Relaxed point defects in InNbO4 (P2/c)

Each is one defect in a periodic cell, named by the atoms that it adds and removes. Nearby atoms may have rearranged, and its site needn't be the most stable one. Unless it was free, the lattice is the bulk crystal's, which may come from another functional.

Nb in place of one O atom (In16Nb17O63, charge -3), loosely relaxed in r2SCAN:
96
Lattice="9.7167 -5.7972 0.0095 -9.7167 -5.7972 -0.0095 0.1937 -5.7972 -10.3054" pbc="T T T"
O -5.832 -9.55 -10.197
O -5.714 -12.182 -10.012
O -0.86 -6.324 -9.976
O -1.052 -15.04 -9.932
O 3.967 -12.283 -9.937
O -0.835 -12.202 -9.945
O 3.775 -9.45 -9.837
O -1.084 -9.337 -9.781
In 2.508 -13.642 -9.005
In -2.247 -13.46 -9.042
Nb -4.516 -10.576 -8.978
Nb 0.171 -10.565 -9.022
Nb 5.046 -10.586 -8.987
In 2.628 -7.813 -8.967
In -2.237 -7.617 -9.019
Nb -0.034 -16.323 -8.949
Nb -7.144 -10.691 -8.898
O 1.432 -9.435 -8.159
O 6.302 -9.365 -8.226
O -3.474 -9.236 -8.153
O -3.512 -12.183 -8.014
O 1.218 -12.194 -8.024
O 6.11 -12.162 -8.038
O 1.167 -6.382 -7.962
O -5.745 -11.275 -7.458
O -0.974 -11.024 -7.412
O 3.961 -11.001 -7.383
O -0.987 -13.938 -7.314
O -1.003 -5.207 -7.292
O 3.83 -8.16 -7.167
O -1.14 -8.048 -7.233
O -5.951 -7.954 -7.148
Nb 0.095 -12.587 -6.467
In 2.579 -9.775 -6.38
In -2.318 -9.729 -6.428
In 7.39 -9.69 -6.381
In -7.384 -9.623 -6.432
Nb 4.999 -6.857 -6.419
Nb -4.707 -6.819 -6.432
Nb 0.081 -6.832 -6.39
O 1.385 -8.042 -5.669
O -3.483 -8.036 -5.614
O 6.313 -8.031 -5.607
O 1.323 -13.727 -5.541
O 1.142 -10.993 -5.48
O -3.675 -10.997 -5.436
O 6.047 -10.985 -5.436
O 1.16 -5.28 -5.334
O -1.017 -12.131 -4.85
O -1.013 -6.354 -4.776
O 3.917 -6.379 -4.819
O -5.826 -6.342 -4.841
O -6.096 -9.379 -4.677
O -1.193 -9.312 -4.672
O 3.686 -9.335 -4.618
O -1.165 -3.512 -4.628
Nb -4.814 -10.54 -3.869
Nb 0.018 -10.547 -3.898
Nb 4.961 -10.523 -3.857
In -2.381 -7.622 -3.859
In 2.457 -7.551 -3.915
In -7.173 -7.595 -3.834
In 7.352 -7.585 -3.803
Nb 0.052 -4.727 -3.821
O 1.27 -9.291 -3.195
O -3.582 -9.321 -3.073
O 1.304 -3.503 -3.051
O 6.191 -9.321 -3.039
O 1.15 -12.101 -2.882
O -3.726 -6.351 -2.909
O 1.12 -6.328 -2.866
O 5.972 -6.323 -2.847
O -1.047 -10.99 -2.282
O -5.889 -5.263 -2.339
O 3.648 -7.987 -2.198
O -1.031 -5.206 -2.224
O 3.832 -5.213 -2.232
O -6.087 -8.036 -2.075
O -1.252 -8.021 -2.11
O -1.22 -2.204 -2.052
In 2.434 -9.72 -1.528
In -2.451 -9.76 -1.315
Nb -4.803 -6.816 -1.286
Nb -0.004 -6.846 -1.291
In 2.437 -3.95 -1.31
In -2.388 -3.914 -1.281
Nb 0.075 -0.997 -1.289
Nb 4.837 -6.86 -1.243
O 1.311 -8.023 -0.686
O -3.603 -8.073 -0.493
O 6.142 -8.029 -0.477
O 1.235 -2.266 -0.495
O -3.679 -5.269 -0.362
O 1.135 -10.995 -0.317
O 5.938 -5.252 -0.29
O 1.064 -5.206 -0.316

Nb in place of one O atom (In16Nb17O63, charge +2, atomic moments summing to 0.9 μB), loosely relaxed in r2SCAN:
96
Lattice="9.7167 -5.7972 0.0095 -9.7167 -5.7972 -0.0095 0.1937 -5.7972 -10.3054" pbc="T T T"
O -5.706 -12.057 -10.069
O -0.846 -12.285 -9.972
O 4.004 -12.142 -10.012
O -0.876 -6.414 -10.013
O -1.087 -15.192 -9.875
O -1.035 -9.427 -9.753
O -5.964 -9.267 -9.814
O 3.702 -9.3 -9.806
In 2.355 -13.357 -9.16
In 2.628 -7.459 -9.154
In -2.326 -13.49 -9.07
Nb 4.994 -10.5 -9.12
Nb -4.692 -10.449 -9.068
Nb 0.131 -16.369 -9.044
Nb 0.094 -10.752 -9.04
In -2.181 -7.684 -9.014
O 1.413 -15.268 -8.225
O 6.238 -9.372 -8.238
O -3.42 -9.322 -8.2
O 6.138 -12.179 -8.108
O -3.647 -12.144 -8.105
O 1.167 -6.483 -8.045
O 1.528 -10.195 -7.938
O -5.755 -10.93 -7.472
O -0.972 -5.289 -7.451
O -1.153 -14.011 -7.403
O -1.013 -11.228 -7.398
O 4.014 -10.96 -7.449
O 3.703 -7.886 -7.363
O -1.059 -8.129 -7.224
O -6.003 -7.892 -7.124
Nb 2.304 -12.038 -6.764
In 7.378 -9.788 -6.475
In -7.157 -9.726 -6.468
Nb -4.517 -6.821 -6.511
Nb 5.027 -6.757 -6.477
In -2.273 -9.791 -6.432
In 2.658 -9.353 -6.366
Nb 0.082 -6.816 -6.436
Nb -0.322 -12.778 -6.265
O 1.415 -13.636 -5.703
O -3.437 -8.067 -5.653
O 6.215 -8.02 -5.7
O 1.367 -7.93 -5.559
O -3.72 -10.996 -5.499
O 6.01 -11.039 -5.476
O 1.111 -5.134 -5.503
O 1.098 -10.998 -5.412
O 3.747 -12.099 -4.984
O -1.047 -6.291 -4.871
O 3.866 -6.345 -4.892
O 8.608 -9.176 -4.787
O -6.074 -9.335 -4.663
O -1.169 -9.335 -4.657
O -1.139 -12.111 -4.646
O 3.75 -9.24 -4.616
Nb -4.835 -10.55 -3.861
Nb 4.889 -10.551 -3.854
In -2.344 -7.641 -3.881
Nb 0.031 -4.672 -3.914
Nb 0.083 -10.513 -3.829
In 7.236 -7.676 -3.812
In -7.18 -7.636 -3.815
In 2.546 -7.548 -3.769
O -3.568 -9.36 -3.105
O 6.182 -9.411 -3.081
O 1.353 -9.329 -3.071
O 1.291 -3.531 -3.085
O -3.81 -6.417 -2.98
O 1.071 -6.328 -2.957
O 1.117 -12.186 -2.885
O 5.916 -6.366 -2.888
O 3.762 -5.252 -2.29
O -5.922 -5.244 -2.328
O -1.06 -5.198 -2.32
O -0.96 -10.996 -2.188
O -1.285 -8.029 -2.109
O -1.243 -2.27 -2.089
O 3.651 -8.071 -2.046
O -6.102 -8.043 -2.039
Nb 0.003 -6.843 -1.397
In -2.414 -9.772 -1.343
In 2.44 -9.803 -1.28
Nb -4.81 -6.84 -1.325
In 2.408 -3.979 -1.288
In -2.385 -3.948 -1.277
Nb 0.009 -1.072 -1.31
Nb 4.888 -6.869 -1.243
O 1.202 -8.096 -0.651
O -3.618 -8.064 -0.526
O 6.161 -8.053 -0.467
O -3.779 -5.201 -0.367
O 5.902 -5.186 -0.38
O 1.214 -2.307 -0.439
O -8.596 -5.307 -0.278
O 1.03 -5.279 -0.349

Nb in place of one O atom (In16Nb17O63, charge +4, atomic moments summing to 0.9 μB), loosely relaxed in r2SCAN:
96
Lattice="9.7167 -5.7972 0.0095 -9.7167 -5.7972 -0.0095 0.1937 -5.7972 -10.3054" pbc="T T T"
O -5.687 -12.021 -10.096
O -0.837 -12.275 -9.951
O 3.968 -12.159 -9.974
O -0.89 -6.405 -10.031
O -1.104 -15.194 -9.874
O -1.028 -9.405 -9.763
O -5.946 -9.261 -9.81
O 3.673 -9.307 -9.762
In 2.627 -7.383 -9.196
Nb 0.121 -16.369 -9.051
In -2.346 -13.495 -9.084
In 2.384 -13.423 -9.134
Nb 0.074 -10.732 -9.083
Nb 4.969 -10.506 -9.109
Nb -4.658 -10.44 -9.076
In -2.193 -7.657 -9.003
O 1.404 -15.255 -8.222
O 6.189 -9.378 -8.22
O -3.393 -9.312 -8.192
O 6.084 -12.173 -8.086
O -3.611 -12.124 -8.103
O 1.157 -6.468 -8.04
O 1.546 -10.312 -7.898
O -5.724 -10.913 -7.48
O -1.004 -5.295 -7.47
O -1.18 -14.047 -7.409
O -0.938 -11.288 -7.388
O 3.71 -7.827 -7.41
O 3.934 -10.943 -7.339
O -1.046 -8.142 -7.231
O -6.041 -7.853 -7.162
Nb 2.347 -11.997 -6.715
In -7.145 -9.763 -6.474
In 7.349 -9.813 -6.462
Nb -4.489 -6.871 -6.469
Nb 5.047 -6.743 -6.483
In -2.234 -9.827 -6.443
In 2.602 -9.216 -6.426
Nb 0.051 -6.791 -6.438
Nb -0.336 -12.861 -6.268
O 1.433 -13.617 -5.75
O 6.221 -8.025 -5.704
O -3.412 -8.116 -5.643
O 5.989 -11.072 -5.479
O -3.695 -11.005 -5.489
O 1.334 -7.882 -5.524
O 1.09 -5.113 -5.502
O 1.221 -10.975 -5.423
O 3.736 -12.166 -5.001
O -1.073 -6.268 -4.87
O 3.881 -6.345 -4.897
O 8.631 -9.129 -4.818
O -1.115 -12.129 -4.71
O -1.13 -9.366 -4.664
O -6.069 -9.341 -4.675
O 3.71 -9.264 -4.672
Nb -4.828 -10.551 -3.858
Nb 4.865 -10.534 -3.868
In -2.327 -7.652 -3.869
Nb 0.021 -4.659 -3.909
Nb 0.111 -10.505 -3.787
In -7.172 -7.67 -3.788
In 7.217 -7.66 -3.816
In 2.558 -7.531 -3.767
O -3.558 -9.363 -3.105
O 6.162 -9.405 -3.103
O 1.358 -9.318 -3.061
O 1.291 -3.535 -3.076
O -3.819 -6.414 -3.007
O 1.067 -6.325 -2.952
O 1.102 -12.201 -2.91
O 5.92 -6.359 -2.859
O -5.935 -5.249 -2.354
O 3.762 -5.257 -2.284
O -1.049 -5.192 -2.301
O -0.96 -10.989 -2.213
O 3.656 -8.083 -2.051
O -1.268 -8.04 -2.101
O -1.255 -2.262 -2.109
O -6.099 -8.051 -2.012
Nb 0.015 -6.85 -1.4
In -2.427 -9.782 -1.341
In 2.458 -9.812 -1.262
Nb -4.792 -6.834 -1.347
In 2.419 -3.982 -1.275
In -2.4 -3.931 -1.3
Nb 0.005 -1.089 -1.312
Nb 4.864 -6.871 -1.234
O 1.212 -8.096 -0.623
O -3.616 -8.066 -0.536
O 6.155 -8.034 -0.461
O -3.757 -5.198 -0.377
O 1.201 -2.316 -0.437
O -8.599 -5.316 -0.282
O 1.052 -5.294 -0.316
O 5.859 -5.161 -0.348

Nb in place of one O atom (In16Nb17O63, charge +6, atomic moments summing to 0.8 μB), loosely relaxed in r2SCAN:
96
Lattice="9.7167 -5.7972 0.0095 -9.7167 -5.7972 -0.0095 0.1937 -5.7972 -10.3054" pbc="T T T"
O -5.615 -12.05 -10.109
O 3.939 -12.145 -9.953
O -0.863 -6.372 -10.001
O -1.094 -15.188 -9.866
O -0.821 -12.281 -9.908
O -5.825 -9.375 -9.937
O -1.021 -9.389 -9.768
O 3.654 -9.295 -9.707
In 2.678 -13.639 -9.249
In 2.614 -7.283 -9.221
In -2.345 -13.507 -9.067
Nb 0.029 -10.732 -9.075
Nb -4.553 -10.507 -9.075
Nb 4.962 -10.484 -9.093
Nb 0.14 -16.325 -9.039
In -2.182 -7.638 -9.013
O 1.434 -15.098 -8.253
O 6.196 -9.383 -8.199
O -3.36 -9.296 -8.201
O 6.073 -12.186 -8.078
O -3.555 -12.104 -8.076
O 1.198 -6.37 -7.999
O 1.594 -10.468 -7.883
O -5.691 -10.864 -7.492
O 3.747 -7.738 -7.455
O -0.975 -5.259 -7.464
O -1.171 -14.032 -7.387
O 3.542 -13.518 -7.273
O -0.881 -11.325 -7.335
O 3.961 -10.911 -7.268
O -1.011 -8.135 -7.251
Nb 2.373 -11.922 -6.583
In -7.165 -9.775 -6.488
In 2.674 -9.146 -6.525
Nb -4.471 -6.856 -6.467
Nb 5.067 -6.703 -6.452
In -2.211 -9.825 -6.446
In 7.359 -9.809 -6.445
Nb 0.062 -6.782 -6.431
Nb -0.362 -12.915 -6.161
O 1.424 -13.623 -5.723
O -3.407 -8.109 -5.658
O 6.223 -8.019 -5.693
O 1.355 -7.91 -5.564
O 6.005 -11.099 -5.482
O -3.691 -10.972 -5.479
O 1.105 -5.112 -5.473
O 1.174 -11.058 -5.388
O 3.715 -12.178 -5.002
O -1.066 -6.25 -4.875
O 3.89 -6.33 -4.885
O 8.673 -9.07 -4.828
O -1.167 -12.111 -4.671
O -1.117 -9.359 -4.667
O -6.055 -9.293 -4.722
O 3.705 -9.294 -4.708
Nb -4.844 -10.507 -3.855
Nb 4.875 -10.531 -3.867
In -2.305 -7.645 -3.863
Nb 0.032 -4.654 -3.889
In 7.187 -7.664 -3.788
In 2.56 -7.544 -3.789
Nb 0.064 -10.495 -3.724
In -7.185 -7.691 -3.74
O 6.164 -9.406 -3.097
O -3.552 -9.344 -3.104
O 1.362 -9.323 -3.078
O -3.809 -6.418 -3.031
O 1.295 -3.546 -3.039
O 1.096 -12.192 -2.881
O 1.079 -6.335 -2.942
O 5.925 -6.326 -2.849
O -5.924 -5.284 -2.382
O -1.022 -5.2 -2.279
O 3.769 -5.226 -2.28
O -0.961 -10.974 -2.16
O 3.659 -8.066 -2.058
O -1.233 -8.041 -2.089
O -1.254 -2.256 -2.099
O -6.087 -8.078 -1.997
Nb -4.76 -6.866 -1.362
Nb 0.051 -6.857 -1.382
In 2.462 -9.865 -1.321
In -2.447 -9.773 -1.325
Nb 4.877 -6.851 -1.261
In -2.391 -3.93 -1.306
Nb 0.004 -1.102 -1.283
In 2.42 -3.991 -1.223
O 1.251 -8.106 -0.591
O -3.602 -8.092 -0.519
O 6.164 -8.007 -0.476
O -3.674 -5.254 -0.381
O 1.196 -2.321 -0.409
O 1.058 -5.31 -0.255
O 5.837 -5.155 -0.329
O -8.553 -5.329 -0.234

Nb in place of one In atom (In15Nb17O64, charge +2), loosely relaxed in r2SCAN:
96
Lattice="9.7167 -5.7972 0.0095 -9.7167 -5.7972 -0.0095 0.1937 -5.7972 -10.3054" pbc="T T T"
O -5.734 -12.157 -10.005
O -0.841 -12.173 -9.981
O -0.882 -6.352 -9.995
O 3.88 -12.276 -9.926
O -1.083 -15.15 -9.807
O 3.771 -9.375 -9.814
O -5.983 -9.309 -9.762
O -1.082 -9.329 -9.835
Nb 0.161 -10.495 -9.071
Nb 0.171 -16.342 -9.021
In -2.253 -13.41 -9.021
Nb 2.602 -13.385 -9.014
Nb -4.688 -10.545 -9.023
Nb 5.037 -10.495 -8.966
In -2.266 -7.614 -9.025
In 2.599 -7.624 -9.018
O 1.464 -15.105 -8.279
O -3.435 -9.353 -8.235
O 1.428 -9.376 -8.224
O 6.28 -9.33 -8.202
O 1.315 -12.276 -8.112
O 6.039 -12.173 -8.055
O -3.635 -12.149 -8.048
O 1.216 -6.359 -8.04
O -5.773 -11 -7.417
O -0.848 -11.038 -7.438
O 3.924 -11.006 -7.409
O -6.039 -7.994 -7.373
O -0.907 -5.203 -7.409
O -1.128 -8.041 -7.253
O -1.108 -13.825 -7.242
O 3.738 -8.027 -7.241
In -7.19 -9.78 -6.462
In -2.287 -9.777 -6.469
Nb 0.088 -12.636 -6.387
In 7.422 -9.759 -6.425
In 2.553 -9.735 -6.428
Nb 0.117 -6.857 -6.441
Nb -4.716 -6.831 -6.432
Nb 4.988 -6.843 -6.435
O 1.385 -13.831 -5.677
O -3.503 -8.05 -5.671
O 6.241 -8.04 -5.654
O 1.369 -8.036 -5.636
O -3.682 -11.009 -5.472
O 1.158 -11.012 -5.474
O 6.011 -11.038 -5.497
O 1.159 -5.227 -5.462
O -5.841 -6.388 -4.869
O -0.967 -12.206 -4.826
O -0.97 -6.399 -4.829
O 3.9 -6.377 -4.829
O -1.175 -9.38 -4.676
O -6.021 -9.333 -4.714
O -1.173 -3.577 -4.654
O 3.684 -9.36 -4.645
Nb 4.926 -10.563 -3.862
Nb -4.8 -10.53 -3.895
In -2.355 -7.673 -3.868
In 7.36 -7.669 -3.862
In -7.228 -7.639 -3.88
In 2.513 -7.638 -3.862
Nb 0.077 -4.766 -3.866
Nb 0.089 -10.531 -3.844
O -3.535 -9.379 -3.063
O 6.179 -9.374 -3.079
O 1.322 -3.563 -3.087
O 1.31 -9.333 -3.026
O 1.105 -12.173 -2.9
O -3.743 -6.399 -2.911
O 1.129 -6.389 -2.869
O 5.971 -6.409 -2.904
O -1.028 -11.009 -2.265
O -5.87 -5.223 -2.274
O 3.849 -5.213 -2.255
O -1.006 -5.241 -2.234
O -1.208 -8.051 -2.065
O -6.082 -8.033 -2.103
O 3.62 -8.033 -2.054
O -1.237 -2.242 -2.077
In -2.423 -9.776 -1.268
In 2.477 -9.775 -1.275
Nb -4.829 -6.856 -1.299
Nb 0.009 -6.835 -1.303
Nb 4.916 -6.839 -1.343
In -2.416 -3.963 -1.306
In 2.453 -3.938 -1.303
Nb 0.015 -1.045 -1.294
O -3.584 -8.041 -0.486
O 6.11 -8.029 -0.486
O 1.265 -2.23 -0.488
O 1.328 -7.994 -0.363
O 1.062 -10.998 -0.321
O -3.804 -5.202 -0.329
O 1.078 -5.206 -0.324
O 5.855 -5.242 -0.292

Nb in place of one In atom (In15Nb17O64, charge +1, atomic moments summing to 0.9 μB), loosely relaxed in r2SCAN:
96
Lattice="9.7167 -5.7972 0.0095 -9.7167 -5.7972 -0.0095 0.1937 -5.7972 -10.3054" pbc="T T T"
O -5.735 -12.159 -9.999
O -0.867 -12.164 -9.996
O -0.882 -6.357 -9.991
O 3.915 -12.242 -9.911
O -1.087 -15.157 -9.81
O 3.773 -9.372 -9.811
O -5.988 -9.32 -9.775
O -1.082 -9.338 -9.832
Nb 0.168 -10.514 -9.057
Nb 0.171 -16.337 -9.018
In -2.248 -13.415 -9.02
Nb 2.609 -13.42 -9.02
Nb -4.688 -10.541 -9.026
Nb 5.034 -10.515 -8.972
In -2.269 -7.622 -9.023
In 2.599 -7.63 -9.018
O 1.467 -15.111 -8.268
O -3.432 -9.36 -8.234
O 1.427 -9.368 -8.223
O 6.28 -9.335 -8.206
O -3.639 -12.153 -8.052
O 1.271 -12.242 -8.136
O 6.062 -12.165 -8.048
O 1.218 -6.36 -8.045
O -5.772 -10.999 -7.415
O -0.87 -11.03 -7.432
O 3.931 -11.006 -7.399
O -5.999 -8.012 -7.354
O -0.905 -5.204 -7.405
O -1.11 -13.838 -7.245
O -1.126 -8.039 -7.25
O 3.738 -8.028 -7.24
In -7.177 -9.77 -6.453
In -2.294 -9.771 -6.461
Nb 0.119 -12.639 -6.428
In 7.418 -9.757 -6.426
In 2.556 -9.738 -6.429
Nb 0.117 -6.85 -6.442
Nb -4.727 -6.847 -6.435
Nb 4.988 -6.839 -6.438
O 1.4 -13.828 -5.678
O -3.497 -8.056 -5.657
O 6.237 -8.035 -5.651
O 1.372 -8.032 -5.644
O -3.678 -11.018 -5.465
O 1.168 -11.011 -5.475
O 6.019 -11.03 -5.483
O 1.161 -5.22 -5.466
O -0.951 -12.203 -4.84
O -5.835 -6.385 -4.85
O -0.969 -6.394 -4.834
O 3.893 -6.374 -4.834
O -1.175 -9.375 -4.674
O -6.019 -9.34 -4.696
O -1.174 -3.569 -4.653
O 3.685 -9.354 -4.645
Nb 4.932 -10.559 -3.864
Nb -4.796 -10.54 -3.882
Nb 0.082 -10.544 -3.859
In -2.355 -7.663 -3.869
In -7.223 -7.635 -3.877
In 2.508 -7.636 -3.864
In 7.364 -7.648 -3.864
Nb 0.074 -4.762 -3.865
O -3.537 -9.376 -3.063
O 6.181 -9.364 -3.078
O 1.323 -3.558 -3.085
O 1.308 -9.342 -3.048
O 1.111 -12.171 -2.892
O -3.74 -6.392 -2.904
O 1.125 -6.386 -2.883
O 5.96 -6.408 -2.893
O -1.033 -11.017 -2.271
O -5.871 -5.219 -2.271
O 3.84 -5.213 -2.254
O -1.013 -5.234 -2.249
O -1.214 -8.052 -2.076
O -6.084 -8.031 -2.095
O 3.606 -8.029 -2.052
O -1.235 -2.236 -2.079
In -2.418 -9.77 -1.275
In 2.463 -9.771 -1.288
Nb -4.829 -6.851 -1.297
Nb 0.019 -6.847 -1.299
Nb 4.894 -6.842 -1.312
In -2.411 -3.962 -1.305
In 2.45 -3.939 -1.299
Nb 0.015 -1.043 -1.289
O -3.585 -8.039 -0.488
O 6.108 -8.04 -0.482
O 1.266 -2.231 -0.488
O 1.278 -8.025 -0.382
O 1.059 -11 -0.321
O -3.806 -5.204 -0.334
O 1.071 -5.207 -0.332
O 5.87 -5.235 -0.299

In in place of one O atom (In17Nb16O63, charge +1), loosely relaxed in r2SCAN:
96
Lattice="9.7167 -5.7972 0.0095 -9.7167 -5.7972 -0.0095 0.1937 -5.7972 -10.3054" pbc="T T T"
O 4.099 -12.148 -10.051
O -5.693 -12.267 -9.996
O -5.885 -9.567 -10.018
O -0.881 -6.413 -9.994
O -0.809 -12.207 -9.902
O -1.072 -15.161 -9.826
O 3.746 -9.386 -9.822
O -1.128 -9.328 -9.829
In 2.723 -13.744 -9.451
In -2.279 -13.467 -9.055
Nb 5.049 -10.541 -9.085
Nb 0.148 -16.377 -9.032
Nb -4.631 -10.626 -9.031
Nb 0.047 -10.51 -9.035
In 2.573 -7.675 -9.031
In -2.3 -7.599 -9.012
O 1.442 -15.279 -8.232
O 1.409 -9.484 -8.165
O 6.244 -9.358 -8.215
O -3.464 -9.343 -8.243
O -3.631 -12.191 -8.048
O 6.04 -12.134 -8.031
O 1.177 -6.453 -8.039
In 2.125 -12.163 -7.61
O -0.951 -11.064 -7.394
O -5.772 -10.999 -7.443
O 3.848 -10.971 -7.378
O -0.958 -5.243 -7.421
O -1.153 -13.879 -7.311
O -1.136 -8.059 -7.253
O 3.7 -7.999 -7.233
O -5.953 -8.017 -7.105
In 7.394 -9.753 -6.452
In -7.172 -9.747 -6.448
In -2.328 -9.734 -6.439
Nb -4.666 -6.836 -6.399
Nb 0.082 -6.824 -6.443
Nb 4.961 -6.817 -6.427
Nb -0.15 -12.68 -6.26
In 2.523 -9.565 -6.292
O 1.337 -13.775 -5.665
O 6.212 -8.019 -5.653
O -3.457 -8.039 -5.625
O 1.355 -7.939 -5.571
O -3.724 -10.981 -5.494
O 1.127 -5.17 -5.473
O 1.144 -10.98 -5.368
O 6.039 -11.001 -5.44
O -5.857 -6.329 -4.865
O -1.001 -6.313 -4.838
O 3.88 -6.34 -4.838
O -1.102 -12.063 -4.699
O -6.072 -9.329 -4.657
O -1.195 -9.284 -4.67
O -1.174 -3.466 -4.705
O 3.703 -9.288 -4.582
Nb 4.927 -10.553 -3.857
Nb -4.793 -10.488 -3.876
In -7.24 -7.594 -3.877
In -2.351 -7.585 -3.856
Nb 0.043 -4.693 -3.884
Nb 0.034 -10.453 -3.836
In 7.288 -7.653 -3.83
In 2.521 -7.533 -3.786
O -3.543 -9.315 -3.081
O 1.33 -9.277 -3.137
O 6.147 -9.333 -3.054
O 1.285 -3.506 -3.078
O -3.749 -6.365 -2.9
O 1.122 -6.282 -2.866
O 5.989 -6.31 -2.916
O 1.141 -12.119 -2.845
O -5.868 -5.291 -2.292
O -1.045 -5.187 -2.272
O 3.825 -5.216 -2.284
O -0.972 -10.98 -2.204
O -6.099 -8.071 -2.105
O -1.266 -7.981 -2.086
O -1.244 -2.244 -2.098
O 3.626 -8.039 -2.029
In 2.385 -9.931 -1.442
In -2.378 -9.731 -1.319
Nb -4.843 -6.908 -1.304
Nb 0.012 -6.813 -1.308
Nb 4.924 -6.833 -1.33
In -2.454 -3.959 -1.314
In 2.414 -3.988 -1.311
Nb 0.013 -1.076 -1.291
O 1.17 -8.182 -0.731
O -3.592 -8.088 -0.502
O 6.146 -8.034 -0.495
O 1.232 -2.299 -0.474
O 1.082 -11.087 -0.29
O -3.719 -5.303 -0.309
O 1.043 -5.23 -0.264
O 5.98 -5.18 -0.33

In in place of one O atom (In17Nb16O63, charge +3), loosely relaxed in r2SCAN:
96
Lattice="9.7167 -5.7972 0.0095 -9.7167 -5.7972 -0.0095 0.1937 -5.7972 -10.3054" pbc="T T T"
O 4.017 -11.945 -10.215
O -1.022 -6.636 -10.144
O -5.781 -12.143 -10.014
O -0.813 -12.277 -9.941
O -1.125 -9.444 -9.816
O 3.855 -9.287 -9.846
O -1.039 -15.291 -9.728
O -5.969 -9.271 -9.684
Nb -0.089 -5.352 -9.158
Nb 5.118 -10.482 -9.072
In -2.36 -13.377 -9.032
Nb -4.735 -10.574 -8.993
Nb 0.172 -10.562 -9.038
In -2.391 -7.819 -8.995
In 2.631 -7.671 -9.009
In 3.022 -13.065 -8.933
In 0.614 -14.375 -8.563
O 1.434 -9.408 -8.229
O 6.321 -9.328 -8.199
O 1.203 -12.298 -8.07
O 6.036 -12.202 -8.1
O -3.488 -9.417 -8.138
O -3.69 -12.163 -8.032
O 1.176 -6.444 -8.043
O 3.877 -11.105 -7.575
O -5.861 -11.081 -7.435
O -0.89 -11.003 -7.384
O -0.944 -5.261 -7.396
O -1.073 -13.778 -7.292
O 3.741 -8.082 -7.235
O -5.949 -8.044 -7.161
O -1.139 -8.039 -7.244
In -7.244 -9.766 -6.559
In 2.61 -9.785 -6.468
In -2.295 -9.764 -6.398
In 7.434 -9.74 -6.425
Nb 4.961 -6.867 -6.413
Nb -4.66 -6.827 -6.408
Nb 0.065 -12.473 -6.257
Nb 0.091 -6.907 -6.334
O 1.307 -13.797 -5.679
O 6.258 -8.042 -5.669
O 1.374 -8.073 -5.611
O -3.453 -8.028 -5.614
O -3.7 -11.024 -5.503
O 5.99 -10.984 -5.499
O 1.135 -5.231 -5.47
O 1.155 -10.959 -5.447
O -5.839 -6.35 -4.865
O -1.042 -12.121 -4.758
O -6.066 -9.386 -4.765
O -0.974 -6.402 -4.783
O 3.917 -6.396 -4.815
O 3.667 -9.357 -4.661
O -1.151 -3.563 -4.67
O -1.139 -9.324 -4.633
Nb -4.784 -10.496 -3.928
In -7.155 -7.705 -3.947
In 7.322 -7.694 -3.865
Nb 0.102 -10.452 -3.782
Nb 4.888 -10.55 -3.838
In -2.365 -7.622 -3.799
In 2.545 -7.645 -3.844
Nb 0.093 -4.737 -3.846
O 6.165 -9.366 -3.071
O -3.514 -9.344 -3.086
O 1.149 -12.215 -3.009
O 1.331 -3.548 -3.045
O 1.336 -9.317 -2.942
O -3.761 -6.355 -2.881
O 1.161 -6.384 -2.87
O 6.034 -6.342 -2.931
O 3.878 -5.209 -2.339
O -0.938 -11.026 -2.213
O -0.998 -5.261 -2.239
O -5.897 -5.191 -2.234
O -1.193 -2.331 -2.151
O -6.073 -8.042 -2.127
O 3.652 -8.037 -2.051
O -1.168 -8.061 -2.048
Nb 0.12 -1.171 -1.487
Nb 4.966 -6.835 -1.388
In -2.374 -9.731 -1.309
Nb -4.863 -6.847 -1.293
Nb 0.079 -6.84 -1.296
In -2.436 -4.021 -1.312
In 2.524 -4.002 -1.288
In 2.48 -9.716 -1.155
O 6.098 -8.082 -0.51
O -3.576 -8.037 -0.514
O 1.281 -2.257 -0.49
O 1.043 -11.089 -0.293
O 1.31 -7.982 -0.271
O -3.815 -5.234 -0.284
O 1.071 -5.202 -0.324
O 6.023 -5.214 -0.322
